Relaxed structures from a DFT study of Ge on Ta's site in Ta2O5 (C2/c)

They can include metastable forms and reference structures, such as a clean host or a free molecule. Learned potentials proposed many of the starting structures, and made any amorphous part.

A periodic cell (GeO120Ta47, charge -3), relaxed in r2SCAN:
168
Lattice="-12.8228 0 -0.0563 -3.7247 7.3006 -10.7666 -3.7247 -7.3006 -10.7666" pbc="T T T"
O -7.934 0.415 -20.286
O -10.618 -0.349 -19.524
O -13.131 0.249 -18.993
O -16.007 -0.296 -18.728
O -12.087 -2.102 -18.181
O -18.469 0.319 -17.926
Ta -10.243 -1.183 -17.619
Ta -16.708 1.212 -17.639
O -8.468 -0.497 -17.499
Ta -6.686 -1.197 -17.398
Ta -13.125 1.226 -17.413
O -14.876 1.897 -17.444
O -17.663 -2.113 -16.857
O -11.243 0.338 -16.859
O -17.681 2.798 -16.857
O -7.358 -2.721 -16.289
O -13.738 -0.303 -16.299
O -7.348 2.147 -16.291
O -10.254 -2.174 -16.048
O -16.623 0.275 -15.978
O -10.245 2.694 -16.016
O -12.751 -2.807 -15.496
O -12.744 2.068 -15.485
O -6.361 -0.385 -15.396
Ta -10.894 -3.67 -14.917
Ta -17.301 -1.204 -14.941
Ta -10.914 1.179 -14.922
Ta -17.342 3.639 -14.932
O -9.125 -4.382 -14.822
O -15.545 -1.973 -14.841
O -9.128 0.479 -14.825
O -15.562 2.928 -14.83
Ta -7.345 -3.661 -14.71
Ta -13.77 -1.275 -14.721
Ta -7.359 1.186 -14.721
Ta -13.787 3.629 -14.747
O -11.929 -0.353 -14.192
O -11.894 4.481 -14.195
O -5.527 -2.786 -14.135
O -5.514 2.077 -14.132
O -14.406 -4.565 -13.685
O -14.384 5.104 -13.653
O -8.041 -2.165 -13.604
O -14.454 0.254 -13.627
O -8.017 2.698 -13.601
O -17.333 -5.126 -13.37
O -17.346 4.601 -13.357
O -10.891 -2.714 -13.349
O -17.331 -0.289 -13.332
O -10.891 2.124 -13.342
O -7.026 -4.521 -12.776
O -13.397 -2.077 -12.819
O -7.023 0.351 -12.758
O -13.409 2.743 -12.814
O -7.019 5.221 -12.766
Ta -11.596 -6.071 -12.222
O -9.828 -5.351 -12.157
Ta -5.169 -3.6 -12.203
O -16.244 -2.848 -12.188
Ta -11.632 -1.232 -12.229
O -9.825 -0.494 -12.158
Ta -5.175 1.219 -12.195
O -16.221 1.927 -12.151
Ta -11.557 3.633 -12.234
Ta -5.167 6.121 -12.184
Ta -14.44 1.225 -12.065
O -9.788 4.359 -12.142
Ta -8.051 -6.057 -12.041
Ta -14.528 -3.735 -12.006
Ta -8.071 -1.193 -12.035
Ta -8.014 3.671 -12.033
Ta -14.425 6.099 -12.041
O -12.546 5.15 -11.558
O -12.619 -4.543 -11.453
O -6.196 -2.069 -11.455
O -12.61 0.343 -11.48
O -6.187 2.776 -11.455
O -15.294 -5.139 -11.125
O -15.126 4.524 -11.005
O -8.701 -2.684 -10.906
O -15.106 -0.274 -10.932
O -8.698 2.159 -10.919
O -8.713 7.034 -10.929
O -11.544 -7.034 -10.657
O -11.561 -2.143 -10.653
O -5.229 -4.562 -10.63
O -5.182 0.281 -10.609
O -11.567 2.678 -10.65
O -5.178 5.124 -10.633
O -13.984 6.753 -10.256
O -7.753 -5.202 -10.123
O -14.107 -2.797 -10.119
O -7.692 -0.343 -10.088
O -14.091 2.081 -10.113
O -7.685 4.516 -10.091
Ta -12.299 6.074 -9.558
Ta -5.848 -6.103 -9.531
O -10.472 -4.361 -9.45
Ta -12.263 -3.677 -9.52
Ta -5.856 -1.244 -9.519
Ta -12.257 1.195 -9.539
Ta -5.848 3.631 -9.513
O -10.477 5.336 -9.484
Ge -15.27 -6.039 -9.435
O -4.075 -1.926 -9.42
Ta -15.112 -1.249 -9.367
O -10.479 0.482 -9.437
O -4.07 2.926 -9.406
Ta -15.116 3.643 -9.393
Ta -8.739 6.069 -9.353
Ta -8.707 -3.677 -9.338
Ta -8.708 1.197 -9.348
O -6.86 -2.777 -8.766
O -13.285 -0.338 -8.798
O -6.861 2.084 -8.775
O -13.258 4.479 -8.802
O -13.096 -5.118 -8.634
O -3.093 -4.463 -8.279
O -9.373 -2.146 -8.234
O -2.967 0.262 -8.203
O -9.373 2.701 -8.243
O -2.92 5.154 -8.228
O -12.218 -2.624 -7.983
O -12.254 2.144 -7.959
O -5.855 -5.132 -7.924
O -5.851 -0.273 -7.947
O -5.839 4.594 -7.946
O -8.381 -4.526 -7.41
O -14.753 -2.078 -7.428
O -8.354 0.349 -7.405
O -14.768 2.772 -7.431
Ta -12.931 3.664 -6.857
Ta -6.489 -3.654 -6.829
Ta -12.91 -1.199 -6.848
Ta -6.514 1.224 -6.825
O -11.151 4.364 -6.763
Ta -2.955 -3.665 -6.683
O -4.749 -2.913 -6.675
Ta -9.367 -1.207 -6.653
O -11.14 -0.474 -6.729
O -4.738 1.936 -6.735
Ta -9.373 3.666 -6.667
Ta -2.96 1.23 -6.636
O -7.536 -2.087 -6.09
O -13.948 0.351 -6.111
O -7.528 2.77 -6.1
O -10.046 -2.718 -5.564
O -10.034 2.143 -5.58
O -3.632 -0.268 -5.522
O -12.923 -2.157 -5.271
O -6.51 0.261 -5.259
O -12.923 2.691 -5.289
O -9.021 -0.349 -4.715
O -2.615 2.084 -4.692
O -2.617 -2.765 -4.649
Ta -13.601 1.198 -4.165
Ta -7.202 -1.254 -4.142
O -11.823 0.498 -4.069
O -5.415 -1.941 -4.039
Ta -3.641 -1.241 -3.953
Ta -10.05 1.223 -3.976
O -1.794 -0.341 -3.365
O -8.189 2.083 -3.415
O -4.312 0.271 -2.845
O -7.2 -0.281 -2.574
O -9.698 0.347 -2.058
O -12.483 -0.519 -1.425
O -2.498 0.352 -0.713

A periodic cell (GeO50Ta19, charge +1), relaxed in r2SCAN:
70
Lattice="6.4114 -7.3006 0.0282 -7.7548 -2.4335 5.341 -5.068 -7.3006 -5.3974" pbc="T T T"
O 1.13 -13.879 -4.329
Ta -0.817 -13.327 -4.137
Ta -3.637 -10.902 -4.005
Ge -3.345 -6.151 -3.701
O -1.751 -14.916 -3.385
O -1.776 -10.072 -3.361
O -4.29 -9.439 -2.858
O 2.202 -12.004 -2.785
O -7.172 -10 -2.556
O -0.763 -12.429 -2.534
O -0.736 -7.56 -2.523
O -3.287 -11.78 -2.065
O 3.137 -9.401 -2.015
O -3.256 -6.965 -2.027
Ta -1.361 -10.863 -1.451
Ta -7.835 -8.509 -1.475
O -6.064 -7.766 -1.417
Ta -1.358 -6.069 -1.377
Ta -4.199 -13.223 -1.336
O -6.04 -12.739 -1.308
Ta 2.174 -10.994 -1.276
O 0.391 -10.223 -1.333
Ta -4.304 -8.517 -1.252
Ta 2.151 -6.076 -1.275
O 0.377 -5.321 -1.316
O -2.616 -14.331 -0.661
O -8.864 -11.777 -0.723
O -2.436 -9.374 -0.703
O 3.95 -6.942 -0.689
O -2.42 -4.524 -0.679
O -4.948 -10.037 -0.181
O 1.441 -2.67 -0.168
O 1.448 -7.541 -0.121
O -4.957 -5.131 -0.146
O -7.943 -14.252 0.124
O -1.514 -11.924 0.081
O -7.814 -9.436 0.112
O -1.429 -2.145 0.143
O -5.655 -15.48 0.171
O -1.428 -7.031 0.172
O -4.034 -12.623 0.654
O -10.335 -10.057 0.7
O -3.951 -7.643 0.659
O 2.468 -5.197 0.716
O -3.932 -2.768 0.671
Ta -8.537 -10.929 1.225
Ta -8.519 -6.099 1.207
O -6.757 -11.677 1.306
O -0.329 -9.238 1.33
Ta -2.119 -8.547 1.281
O -6.748 -6.802 1.286
Ta -2.111 -3.654 1.252
Ta -4.994 -11.002 1.41
Ta 1.444 -8.537 1.426
Ta -4.974 -6.085 1.426
O -0.325 -4.357 1.354
O -3.14 -10.098 1.967
O -9.504 -7.686 1.971
O -3.112 -5.201 1.996
O -5.652 -9.478 2.504
O -5.62 -4.584 2.545
O 0.77 -7.07 2.619
O -2.13 -7.572 2.839
O -8.548 -5.154 2.774
O -4.621 -6.95 3.348
O -4.604 -2.068 3.347
Ta -2.791 -10.938 3.927
O -1.021 -10.256 3.943
Ta -2.782 -6.033 3.936
Ta -5.643 -3.57 4.096

A periodic cell (GeO50Ta19, charge +1), relaxed in r2SCAN:
70
Lattice="6.4114 -7.3006 0.0282 -7.7548 -2.4335 5.341 -5.068 -7.3006 -5.3974" pbc="T T T"
Ta -0.707 -13.425 -4.102
Ta -3.606 -10.952 -3.976
O -5.383 -6.742 -3.918
Ge -3.739 -5.968 -3.638
O -1.763 -14.956 -3.363
O -1.776 -10.064 -3.366
O 2.039 -11.791 -2.826
O -4.311 -9.489 -2.822
O -7.146 -10.041 -2.563
O -0.826 -7.561 -2.637
O -0.812 -12.41 -2.543
O -3.338 -6.926 -2.078
O -3.32 -11.844 -2.022
O 3.157 -9.375 -1.959
Ta -7.845 -8.557 -1.466
Ta -1.422 -6.058 -1.478
Ta -1.419 -10.946 -1.409
O 0.34 -5.359 -1.382
Ta -4.205 -13.382 -1.276
O -6.036 -12.817 -1.265
O 0.327 -10.201 -1.282
Ta -4.303 -8.518 -1.274
O -6.091 -7.834 -1.316
Ta 2.128 -6.061 -1.252
Ta 2.113 -10.902 -1.21
O -2.477 -14.314 -0.679
O -8.884 -11.785 -0.668
O -2.477 -9.393 -0.699
O 3.97 -6.944 -0.652
O -2.455 -4.531 -0.69
O -4.974 -10.043 -0.166
O 1.454 -7.559 -0.152
O -4.966 -5.134 -0.163
O -4.958 -15.236 -0.123
O 1.484 -2.495 -0.035
O -7.884 -14.32 0.119
O -1.498 -11.931 0.144
O -7.915 -9.54 0.117
O -1.463 -7.052 0.085
O -10.69 -9.288 0.235
O -1.406 -2.156 0.168
O -3.977 -12.591 0.675
O -3.958 -7.652 0.66
O 2.434 -5.177 0.672
O -3.921 -2.771 0.663
Ta -8.33 -11.097 1.233
Ta -2.082 -8.526 1.236
Ta -2.089 -3.693 1.247
O -0.315 -9.232 1.327
O -6.754 -6.831 1.312
Ta -8.542 -6.147 1.259
O -0.308 -4.377 1.309
O -6.644 -11.776 1.411
Ta -4.862 -10.953 1.42
Ta 1.464 -8.523 1.419
Ta -4.978 -6.125 1.391
O -3.113 -10.095 1.963
O -9.648 -7.621 2.009
O -3.136 -5.204 2.008
O -5.626 -9.481 2.522
O -5.679 -4.609 2.498
O 0.781 -7.062 2.568
O -2.132 -7.56 2.805
O -8.532 -5.156 2.804
O -4.583 -2.12 3.273
O -4.628 -6.941 3.35
O -1.039 -10.212 3.903
Ta -2.792 -6.075 3.94
Ta -2.791 -10.948 3.965
Ta -5.684 -3.584 4.003

A periodic cell (GeO50Ta19, charge +1), relaxed in HSE06:
70
Lattice="6.4114 -7.3006 0.0282 -7.7548 -2.4335 5.341 -5.068 -7.3006 -5.3974" pbc="T T T"
Ta -0.707 -13.427 -4.144
O -5.355 -6.745 -4.028
Ge -3.645 -6.309 -3.996
Ta -3.615 -11.006 -3.944
O -1.782 -14.948 -3.369
O -1.78 -10.051 -3.367
O 2.817 -11.917 -2.946
O -4.307 -9.512 -2.825
O -0.828 -7.427 -2.669
O -0.761 -12.457 -2.581
O -7.198 -10.001 -2.585
O -3.326 -6.971 -2.149
O -3.226 -11.85 -2.005
O 3.121 -9.394 -1.996
Ta -1.489 -10.948 -1.549
O 0.419 -10.391 -1.493
Ta -7.848 -8.488 -1.49
O -6.08 -7.822 -1.383
Ta -1.479 -6.096 -1.398
O -6.101 -12.712 -1.335
Ta -4.296 -8.508 -1.307
O 0.297 -5.397 -1.348
Ta 2.086 -6.054 -1.219
Ta -4.382 -13.513 -1.106
Ta 2.176 -10.88 -1.098
O -8.883 -11.814 -0.712
O -2.441 -9.385 -0.72
O 3.955 -6.97 -0.655
O -2.437 -14.257 -0.612
O -2.438 -4.54 -0.621
O -4.932 -5.184 -0.208
O -4.952 -14.957 -0.091
O -4.962 -9.978 -0.14
O 1.445 -7.56 -0.108
O 1.465 -2.713 -0.096
O -7.887 -14.337 0.089
O -7.868 -9.463 0.068
O -1.472 -7.061 0.117
O -1.476 -2.186 0.142
O -1.379 -11.772 0.162
O -3.943 -12.461 0.632
O -10.41 -10.063 0.616
O -3.957 -7.642 0.643
O -3.991 -2.786 0.606
O 2.462 -5.219 0.684
Ta -8.461 -5.89 1.119
Ta -8.534 -10.926 1.165
O -6.772 -11.63 1.32
O -0.348 -9.206 1.34
Ta -2.143 -8.573 1.254
O -6.772 -6.769 1.299
Ta -2.065 -3.696 1.281
Ta -5.005 -10.921 1.42
Ta -4.976 -6.111 1.393
O -0.324 -4.399 1.37
Ta 1.397 -8.447 1.501
O -3.141 -10.082 2.003
O -3.148 -5.201 1.995
O -9.931 -7.419 2.133
O -5.639 -4.617 2.521
O -5.639 -9.463 2.556
O 0.77 -7.026 2.601
O -2.147 -7.561 2.784
O -8.547 -5.123 2.782
O -4.648 -6.966 3.332
O -4.633 -2.108 3.327
Ta -2.81 -6.081 3.922
Ta -2.8 -10.952 3.954
O -1.024 -10.269 4.026
Ta -5.662 -3.651 4.082

A periodic cell (GeO50Ta19, net moment 1 μB), relaxed in HSE06:
70
Lattice="6.4114 -7.3006 0.0282 -7.7548 -2.4335 5.341 -5.068 -7.3006 -5.3974" pbc="T T T"
Ta -0.636 -13.44 -4.12
Ta -3.615 -10.971 -3.991
O -5.295 -6.728 -4.021
Ge -3.548 -6.149 -3.782
O -1.754 -14.939 -3.378
O -1.807 -10.059 -3.374
O 2.177 -11.947 -2.837
O -4.299 -9.488 -2.819
O -0.791 -12.419 -2.587
O -7.194 -10.01 -2.593
O -0.779 -7.554 -2.559
O -3.294 -6.948 -2.078
O -3.307 -11.832 -2.034
O 3.125 -9.403 -2.006
Ta -1.413 -10.938 -1.459
Ta -7.839 -8.522 -1.495
O 0.354 -10.277 -1.355
O -6.079 -7.82 -1.373
Ta -1.413 -6.061 -1.447
Ta -4.248 -13.329 -1.293
O -6.065 -12.767 -1.308
Ta 2.14 -10.983 -1.299
Ta -4.29 -8.51 -1.288
O 0.35 -5.373 -1.345
Ta 2.134 -6.061 -1.215
O -2.54 -14.31 -0.676
O -8.881 -11.816 -0.705
O -2.46 -9.394 -0.705
O -2.45 -4.525 -0.696
O 3.979 -6.956 -0.642
O -4.944 -14.993 -0.097
O -4.965 -9.991 -0.147
O 1.463 -7.552 -0.112
O -4.951 -5.126 -0.143
O 1.441 -2.662 -0.117
O -7.866 -14.346 0.087
O -1.496 -11.937 0.078
O -7.871 -9.46 0.08
O -1.482 -7.037 0.094
O -1.456 -2.164 0.111
O -3.952 -2.77 0.648
O -3.984 -12.521 0.666
O -10.4 -10.003 0.651
O -3.966 -7.624 0.658
O 2.45 -5.185 0.679
Ta -8.566 -10.93 1.209
Ta -2.129 -8.528 1.243
Ta -8.563 -6.115 1.219
Ta -2.123 -3.669 1.232
O -6.779 -11.611 1.316
O -0.336 -9.188 1.324
O -6.765 -6.76 1.302
O -0.343 -4.336 1.335
Ta -4.994 -10.953 1.408
Ta 1.454 -8.538 1.433
Ta -4.985 -6.081 1.418
O -3.137 -10.072 1.983
O -9.56 -7.668 1.963
O -3.126 -5.196 2.001
O -5.612 -9.473 2.566
O 0.791 -7.049 2.587
O -5.625 -4.6 2.573
O -2.139 -7.549 2.787
O -8.55 -5.141 2.765
O -4.621 -6.955 3.35
O -4.626 -2.09 3.331
Ta -2.807 -10.946 3.916
Ta -2.807 -6.063 3.939
O -1.034 -10.247 3.989
Ta -5.671 -3.586 4.113

A periodic cell (GeO50Ta19, charge -1), relaxed in HSE06:
70
Lattice="6.4114 -7.3006 0.0282 -7.7548 -2.4335 5.341 -5.068 -7.3006 -5.3974" pbc="T T T"
Ta -0.626 -13.44 -4.13
O -5.288 -6.724 -4.041
Ta -3.625 -11.021 -3.936
Ge -3.548 -6.072 -3.888
O -1.747 -14.948 -3.389
O -1.803 -10.065 -3.37
O 2.171 -11.935 -2.827
O -4.299 -9.498 -2.812
O -0.77 -12.441 -2.588
O -7.188 -10.005 -2.605
O -0.78 -7.552 -2.564
O -3.293 -6.933 -2.109
O -3.289 -11.861 -2.02
O 3.118 -9.395 -2.004
Ta -1.477 -10.988 -1.462
Ta -7.846 -8.509 -1.477
Ta -1.443 -6.052 -1.46
O -6.088 -12.697 -1.361
O 0.319 -10.3 -1.375
O -6.07 -7.825 -1.381
O 0.34 -5.387 -1.351
Ta 2.103 -10.968 -1.301
Ta -4.278 -8.48 -1.308
Ta -4.35 -13.498 -1.177
Ta 2.127 -6.059 -1.217
O -2.426 -14.266 -0.687
O -8.877 -11.818 -0.707
O -2.461 -9.39 -0.703
O 3.98 -6.959 -0.652
O -2.458 -4.524 -0.702
O -4.935 -14.896 -0.091
O -4.957 -9.965 -0.14
O 1.464 -7.562 -0.115
O -4.958 -5.124 -0.139
O 1.46 -2.683 -0.071
O -7.869 -14.337 0.08
O -1.469 -11.909 0.126
O -7.862 -9.465 0.082
O -1.487 -7.033 0.081
O -1.46 -2.163 0.111
O -3.958 -2.772 0.647
O -3.961 -12.494 0.672
O -10.387 -10.019 0.652
O -3.962 -7.614 0.652
O 2.461 -5.209 0.681
Ta -8.578 -10.938 1.216
Ta -2.127 -8.53 1.233
Ta -8.542 -6.111 1.21
Ta -2.132 -3.659 1.231
O -6.774 -11.609 1.304
O -0.338 -9.184 1.325
O -6.755 -6.77 1.32
O -0.353 -4.349 1.32
Ta -4.997 -10.947 1.395
Ta 1.456 -8.523 1.447
Ta -4.981 -6.074 1.425
O -9.558 -7.658 1.945
O -3.127 -10.066 1.986
O -3.137 -5.194 1.996
O -5.609 -9.472 2.565
O 0.794 -7.063 2.586
O -5.63 -4.609 2.588
O -2.136 -7.541 2.777
O -8.549 -5.147 2.772
O -4.625 -6.962 3.347
O -4.617 -2.105 3.343
Ta -2.807 -10.954 3.911
Ta -2.795 -6.056 3.933
O -1.031 -10.259 4.002
Ta -5.671 -3.611 4.148

A periodic cell (GeO50Ta19, charge -3), relaxed in HSE06:
70
Lattice="6.4114 -7.3006 0.0282 -7.7548 -2.4335 5.341 -5.068 -7.3006 -5.3974" pbc="T T T"
Ta -0.773 -13.41 -4.132
O -5.564 -6.883 -4.125
Ge -3.774 -6.031 -4.007
Ta -3.633 -10.981 -3.924
O -1.763 -10.095 -3.394
O -1.806 -14.947 -3.347
O 2.001 -11.759 -2.847
O -4.257 -9.443 -2.826
O -7.183 -9.983 -2.599
O -0.805 -7.578 -2.573
O -0.767 -12.445 -2.539
O -3.27 -11.802 -2.038
O 3.15 -9.387 -1.975
O -3.251 -6.998 -1.722
Ta -1.454 -10.982 -1.451
Ta -7.851 -8.503 -1.458
O -6.08 -12.609 -1.413
Ta -1.503 -6.095 -1.449
Ta 2.098 -10.945 -1.274
O 0.315 -10.236 -1.304
O -6.073 -7.825 -1.348
O 0.334 -5.431 -1.282
Ta -4.356 -13.455 -1.207
Ta -4.282 -8.507 -1.242
Ta 2.094 -6.06 -1.231
O -8.805 -11.881 -0.792
O -2.458 -14.279 -0.65
O -2.446 -9.41 -0.663
O 3.938 -6.952 -0.67
O -2.465 -4.516 -0.674
O -5.127 -14.831 -0.309
O -4.937 -10.013 -0.112
O 1.478 -7.597 -0.119
O -4.936 -5.144 -0.15
O 1.454 -2.752 -0.131
O -7.888 -14.323 0.103
O -1.426 -11.889 0.125
O -7.812 -9.476 0.085
O -1.46 -2.175 0.105
O -1.401 -7.033 0.184
O -10.211 -10.278 0.494
O -3.947 -12.526 0.681
O -3.957 -7.679 0.734
O 2.397 -5.209 0.675
O -3.948 -2.763 0.715
Ta -8.562 -10.972 1.199
Ta -2.094 -8.525 1.225
Ta -8.522 -6.094 1.25
Ta -2.14 -3.656 1.241
O -6.726 -11.655 1.282
O -6.726 -6.774 1.312
O -0.349 -4.32 1.346
Ta -4.979 -10.977 1.442
O -0.324 -9.236 1.376
Ta -4.96 -6.093 1.425
Ta 1.445 -8.517 1.468
O -3.123 -10.063 2.019
O -3.091 -5.227 1.977
O -9.332 -7.532 2.14
O 0.805 -7.008 2.542
O -5.575 -4.635 2.538
O -5.649 -9.492 2.555
O -2.107 -7.59 2.811
O -8.489 -5.046 2.766
O -4.621 -6.984 3.347
O -4.615 -2.101 3.354
Ta -2.769 -10.907 3.935
Ta -2.739 -6.09 3.924
O -0.982 -10.255 4.041
Ta -5.622 -3.654 4.146

A periodic cell (GeO50Ta19, net moment 1 μB), relaxed in HSE06:
70
Lattice="6.4114 -7.3006 0.0282 -7.7548 -2.4335 5.341 -5.068 -7.3006 -5.3974" pbc="T T T"
Ta -0.628 -13.434 -4.131
Ta -3.596 -11.008 -3.951
O -5.272 -6.69 -4.014
Ge -3.507 -6.154 -3.928
O -1.75 -14.938 -3.382
O -1.795 -10.068 -3.374
O 2.222 -11.892 -2.882
O -4.296 -9.501 -2.822
O -0.744 -12.43 -2.589
O -7.189 -10.003 -2.607
O -0.789 -7.53 -2.585
O -3.298 -6.935 -2.12
O -3.266 -11.855 -2.014
O 3.107 -9.43 -2.005
Ta -1.519 -11.005 -1.465
Ta -7.841 -8.507 -1.476
O -6.093 -12.694 -1.352
O 0.338 -10.31 -1.392
O -6.068 -7.823 -1.385
Ta -1.458 -6.055 -1.45
O 0.332 -5.394 -1.353
Ta -4.28 -8.484 -1.317
Ta 2.12 -6.06 -1.214
Ta -4.366 -13.491 -1.134
Ta 2.09 -10.85 -1.101
O -2.433 -14.268 -0.678
O -8.879 -11.819 -0.718
O -2.457 -9.396 -0.706
O 3.984 -6.969 -0.651
O -2.466 -4.523 -0.682
O -4.965 -5.148 -0.172
O -4.938 -14.918 -0.098
O -4.958 -9.969 -0.145
O 1.464 -7.563 -0.11
O 1.462 -2.697 -0.095
O -7.872 -14.339 0.073
O -1.464 -11.903 0.136
O -7.862 -9.466 0.081
O -1.49 -7.04 0.082
O -1.472 -2.177 0.115
O -10.381 -10.046 0.633
O -3.961 -7.626 0.648
O -3.98 -2.769 0.649
O -3.963 -12.494 0.662
O 2.471 -5.213 0.68
Ta -8.558 -10.944 1.212
Ta -2.128 -8.542 1.234
Ta -8.532 -6.103 1.206
Ta -2.076 -3.684 1.248
O -6.768 -11.619 1.303
O -0.335 -9.182 1.334
O -6.758 -6.782 1.32
O -0.325 -4.372 1.339
Ta -4.996 -10.936 1.395
Ta -4.975 -6.097 1.414
Ta 1.428 -8.45 1.498
O -3.128 -10.078 1.995
O -9.636 -7.624 1.957
O -3.14 -5.196 1.984
O -5.609 -9.482 2.571
O 0.774 -7.021 2.587
O -5.628 -4.61 2.555
O -2.136 -7.545 2.773
O -8.554 -5.151 2.773
O -4.632 -6.964 3.334
O -4.62 -2.098 3.336
Ta -2.787 -10.951 3.917
Ta -2.799 -6.062 3.924
O -1.023 -10.268 4.015
Ta -5.651 -3.63 4.119

A periodic cell (GeO50Ta19, charge +1), relaxed in DD-RSH-CAM:
70
Lattice="6.4114 -7.3006 0.0282 -7.7548 -2.4335 5.341 -5.068 -7.3006 -5.3974" pbc="T T T"
Ta -0.706 -13.423 -4.154
O -5.353 -6.716 -4.024
Ge -3.644 -6.312 -3.975
Ta -3.612 -11.003 -3.936
O -1.784 -14.934 -3.359
O -1.777 -10.036 -3.362
O -3.568 -4.645 -2.966
O -4.297 -9.524 -2.806
O -0.836 -7.419 -2.685
O -0.77 -12.442 -2.606
O -7.213 -9.989 -2.609
O -3.332 -6.986 -2.153
O -3.212 -11.844 -2.021
O 3.127 -9.409 -2.007
Ta -1.496 -10.946 -1.565
O 0.421 -10.422 -1.493
Ta -7.851 -8.492 -1.504
O -6.082 -7.857 -1.387
Ta -1.48 -6.098 -1.413
O -6.101 -12.755 -1.323
Ta -4.292 -8.512 -1.302
O 0.299 -5.428 -1.348
Ta 2.088 -6.059 -1.21
Ta -4.384 -13.534 -1.082
Ta 2.176 -10.881 -1.092
O -8.884 -11.821 -0.705
O -2.448 -9.393 -0.715
O -2.436 -14.26 -0.606
O 3.956 -6.982 -0.645
O -2.44 -4.546 -0.614
O -4.917 -5.175 -0.185
O -4.937 -14.963 -0.066
O -4.952 -9.969 -0.119
O 1.458 -7.545 -0.083
O 1.481 -2.7 -0.073
O -7.889 -9.468 0.046
O -7.902 -14.351 0.068
O -1.393 -11.774 0.142
O -1.496 -7.069 0.092
O -1.487 -2.198 0.119
O -3.947 -12.459 0.622
O -10.416 -10.049 0.617
O -3.96 -7.636 0.637
O -3.991 -2.775 0.594
O 2.46 -5.209 0.675
Ta -8.458 -5.88 1.102
Ta -8.535 -10.917 1.157
Ta -2.151 -8.565 1.245
O -6.772 -11.591 1.318
O -0.352 -9.167 1.34
O -6.767 -6.732 1.293
Ta -2.064 -3.692 1.27
Ta -5 -10.913 1.429
Ta -4.97 -6.107 1.403
O -0.324 -4.369 1.371
Ta 1.394 -8.442 1.513
O -3.141 -10.073 2.005
O -3.145 -5.191 2.004
O -9.927 -7.422 2.155
O -5.625 -4.625 2.544
O -5.623 -9.477 2.579
O 0.785 -7.034 2.626
O -2.163 -7.549 2.764
O -8.557 -5.112 2.756
O -4.648 -6.975 3.328
O -4.636 -2.115 3.319
Ta -2.802 -10.957 3.941
Ta -2.817 -6.086 3.915
O -1.024 -10.303 4.027
Ta -5.66 -3.655 4.093

A periodic cell (GeO50Ta19, net moment 1 μB), relaxed in DD-RSH-CAM:
70
Lattice="6.4114 -7.3006 0.0282 -7.7548 -2.4335 5.341 -5.068 -7.3006 -5.3974" pbc="T T T"
Ta -0.628 -13.435 -4.13
Ta -3.615 -10.963 -3.983
O -5.286 -6.698 -4.024
Ge -3.542 -6.145 -3.771
O -1.752 -14.931 -3.373
O -1.8 -10.047 -3.365
O 2.19 -11.968 -2.811
O -4.286 -9.5 -2.796
O -0.801 -12.415 -2.605
O -7.209 -9.997 -2.613
O -0.79 -7.543 -2.58
O -3.294 -6.96 -2.085
O -3.298 -11.833 -2.05
O 3.122 -9.417 -2.013
Ta -1.423 -10.946 -1.47
Ta -7.847 -8.523 -1.502
Ta -1.418 -6.065 -1.454
O 0.353 -10.313 -1.363
O -6.08 -7.852 -1.377
Ta -4.247 -13.328 -1.289
O -6.062 -12.8 -1.312
Ta 2.138 -10.992 -1.291
Ta -4.289 -8.513 -1.278
O 0.352 -5.405 -1.342
Ta 2.137 -6.062 -1.203
O -2.546 -14.317 -0.67
O -8.877 -11.822 -0.699
O -2.461 -9.405 -0.693
O -2.447 -4.537 -0.687
O 3.984 -6.967 -0.633
O -4.928 -14.969 -0.078
O -4.953 -9.979 -0.125
O 1.479 -7.539 -0.093
O -4.94 -5.119 -0.122
O 1.458 -2.647 -0.094
O -7.879 -14.353 0.068
O -1.513 -11.951 0.057
O -7.883 -9.47 0.058
O -1.495 -7.046 0.074
O -1.471 -2.176 0.092
O -3.953 -2.763 0.641
O -3.982 -12.506 0.651
O -10.402 -9.991 0.652
O -3.971 -7.613 0.653
O 2.45 -5.173 0.672
Ta -8.568 -10.926 1.204
Ta -2.132 -8.523 1.233
Ta -8.568 -6.118 1.208
Ta -2.13 -3.659 1.223
O -6.777 -11.579 1.316
O -0.335 -9.154 1.326
O -6.769 -6.731 1.304
O -0.341 -4.305 1.332
Ta -4.992 -10.945 1.417
Ta 1.46 -8.529 1.437
Ta -4.985 -6.072 1.429
O -3.133 -10.065 1.993
O -9.569 -7.671 1.967
O -3.13 -5.185 2.005
O -5.594 -9.484 2.589
O 0.808 -7.054 2.604
O -5.616 -4.607 2.594
O -8.573 -5.14 2.744
O -2.155 -7.538 2.767
O -4.617 -6.963 3.349
O -4.623 -2.098 3.321
Ta -2.811 -10.956 3.908
Ta -2.816 -6.069 3.927
O -1.034 -10.284 3.988
Ta -5.665 -3.595 4.125
